Relaxed structures: Im-3m Na(110) on P-6m2 LiPd(10-10)

9 cells of Na(110) on 10 of LiPd(10-10), with [3-3-1] along [1-211]; the film is strained by +1.8% and +0.5% in the plane and −0.7% along its normal. The learned potential PET-MAD placed the film on the substrate, for up to three pairs of terminations. DFT then relaxed up to 6 Å on each side of the interface, with the rest of the substrate held and the rest of the film rigid, and the same atoms of each slab alone.

The interface (Li50Na36Pd50), relaxed in r2SCAN+rVV10:
136
Lattice="-8.2807 4.1274 0 -2.7602 -12.3823 0 0 0 34.56" pbc="T T F"
Li -8.288 -8.258 6.615
Li -5.528 -8.258 6.615
Li -2.768 -8.258 6.615
Li -8.288 -4.13 6.615
Li -5.528 -4.13 6.615
Li -2.768 -4.13 6.615
Li -8.288 -0.003 6.615
Li -5.528 -0.003 6.615
Li -2.768 -0.003 6.615
Li -0.007 -0.003 6.615
Pd -4.147 -10.321 7.571
Pd -9.668 -6.194 7.571
Pd -6.907 -6.194 7.571
Pd -4.147 -6.194 7.571
Pd -1.387 -6.194 7.571
Pd -6.907 -2.067 7.571
Pd -4.147 -2.067 7.571
Pd -1.387 -2.067 7.571
Pd -6.907 2.061 7.571
Pd -4.147 2.061 7.571
Li -9.657 -8.256 9.092
Li -6.896 -8.256 9.092
Li -4.136 -8.256 9.092
Li -9.657 -4.128 9.092
Li -6.896 -4.128 9.092
Li -4.136 -4.128 9.092
Li -1.376 -4.128 9.092
Li -6.896 -0.001 9.092
Li -4.136 -0.001 9.092
Li -1.376 -0.001 9.092
Pd -5.521 -10.32 9.93
Pd -2.761 -10.32 9.93
Pd -8.281 -6.192 9.93
Pd -5.521 -6.192 9.93
Pd -2.761 -6.192 9.93
Pd -8.281 -2.065 9.93
Pd -5.521 -2.065 9.93
Pd -2.761 -2.065 9.93
Pd -8.281 2.063 9.93
Pd -5.521 2.063 9.93
Li -8.281 -8.255 11.502
Li -5.52 -8.255 11.502
Li -2.76 -8.255 11.502
Li -8.281 -4.127 11.502
Li -5.52 -4.127 11.502
Li -2.76 -4.127 11.502
Li -8.281 0 11.502
Li -5.52 0 11.502
Li -2.76 0 11.502
Li 0 0 11.502
Pd -6.9 -10.316 12.309
Pd -4.138 -10.316 12.332
Pd -9.666 -6.191 12.331
Pd -6.9 -6.191 12.311
Pd -4.134 -6.192 12.33
Pd -1.382 -6.193 12.331
Pd -6.901 -2.065 12.31
Pd -4.147 -2.071 12.311
Pd -1.38 -2.064 12.31
Pd -6.893 2.071 12.312
Li -4.106 -8.251 13.943
Li -6.902 -8.248 13.893
Li -9.691 -4.13 13.944
Li -6.898 -4.133 13.892
Li -1.4 -4.133 13.944
Li -6.905 0.005 13.881
Li -4.133 -0.003 13.874
Li -1.35 0.007 13.941
Li -9.673 -8.249 13.96
Li -4.125 -4.133 13.954
Pd -5.536 -10.308 14.685
Pd -2.761 -10.314 14.73
Pd -8.276 -6.201 14.686
Pd -5.52 -6.182 14.685
Pd -2.756 -6.193 14.73
Pd -8.263 -2.072 14.685
Pd -5.53 -2.065 14.687
Pd -2.768 -2.061 14.659
Pd -8.272 2.062 14.661
Pd -5.507 2.064 14.688
Li -5.509 0 16.232
Li -5.505 -8.26 16.262
Li -8.29 -4.122 16.262
Li -8.251 -0.039 16.28
Li -2.777 0.041 16.255
Li -8.236 -8.284 16.362
Li -5.557 -4.102 16.354
Li -2.766 -4.113 16.51
Li -8.267 4.121 16.53
Li -2.757 -8.254 16.604
Pd -4.178 -10.321 17.041
Pd -6.896 -6.192 17.033
Pd -9.62 -2.054 17.042
Pd -1.38 -2.054 16.956
Pd -4.123 -1.965 17.011
Pd -6.915 1.963 17.007
Pd -9.631 -6.218 17.057
Pd -4.162 -6.162 17.057
Pd -6.886 -2.059 17.098
Pd -4.152 2.046 17.107
Na -5.719 -8.038 18.986
Na -8.077 -4.363 18.987
Na -2.321 -0.228 18.988
Na -5.579 -0.03 18.964
Na -8.842 0.29 19.021
Na -9.084 -8.653 19.102
Na -4.705 -3.778 19.086
Na -2.86 -10.068 19.512
Na -2.648 -6.508 19.507
Na -6.111 -9.908 21.908
Na -7.632 -2.536 21.907
Na -8.493 -6.845 22.114
Na -5.257 -5.601 22.114
Na -4.214 -1.434 22.113
Na -6.751 1.335 22.144
Na -0.765 -0.122 22.233
Na -1.938 -4.125 22.281
Na -2.729 -8.292 22.446
Na -3.207 -10.359 25.102
Na -9.034 -8.983 25.102
Na -5.661 -7.607 25.102
Na -2.287 -6.231 25.102
Na -8.114 -4.856 25.102
Na -4.741 -3.48 25.102
Na -1.367 -2.104 25.102
Na -7.194 -0.728 25.102
Na -3.821 0.648 25.102
Na -6.12 -9.667 28.036
Na -2.747 -8.291 28.036
Na -8.574 -6.915 28.036
Na -5.2 -5.54 28.036
Na -1.827 -4.164 28.036
Na -7.654 -2.788 28.036
Na -4.28 -1.412 28.036
Na -0.907 -0.036 28.036
Na -6.734 1.339 28.036

The strained slab of Im-3m Na(110) alone (Na36), relaxed in r2SCAN+rVV10:
36
Lattice="-8.2807 4.1274 0 -2.7602 -12.3823 0 0 0 22.4" pbc="T T F"
Na -3.201 -10.374 6.819
Na -9.038 -9.001 6.822
Na -2.298 -6.232 6.816
Na -8.13 -4.858 6.813
Na -4.756 -3.453 6.834
Na -1.331 -2.134 6.822
Na -7.208 -0.715 6.818
Na -5.666 -7.619 6.86
Na -3.806 0.601 6.873
Na -6.136 -9.683 9.726
Na -2.757 -8.303 9.713
Na -8.585 -6.922 9.715
Na -5.219 -5.534 9.728
Na -1.839 -4.168 9.718
Na -7.667 -2.797 9.709
Na -4.293 -1.424 9.74
Na -0.92 -0.05 9.717
Na -6.739 1.329 9.72
Na -3.209 -10.362 12.653
Na -9.036 -8.986 12.653
Na -5.662 -7.61 12.653
Na -2.289 -6.234 12.653
Na -8.116 -4.858 12.653
Na -4.742 -3.482 12.653
Na -1.369 -2.107 12.653
Na -7.196 -0.731 12.653
Na -3.822 0.645 12.653
Na -6.122 -9.67 15.587
Na -2.749 -8.294 15.587
Na -8.576 -6.918 15.587
Na -5.202 -5.542 15.587
Na -1.829 -4.166 15.587
Na -7.656 -2.791 15.587
Na -4.282 -1.415 15.587
Na -0.909 -0.039 15.587
Na -6.736 1.337 15.587
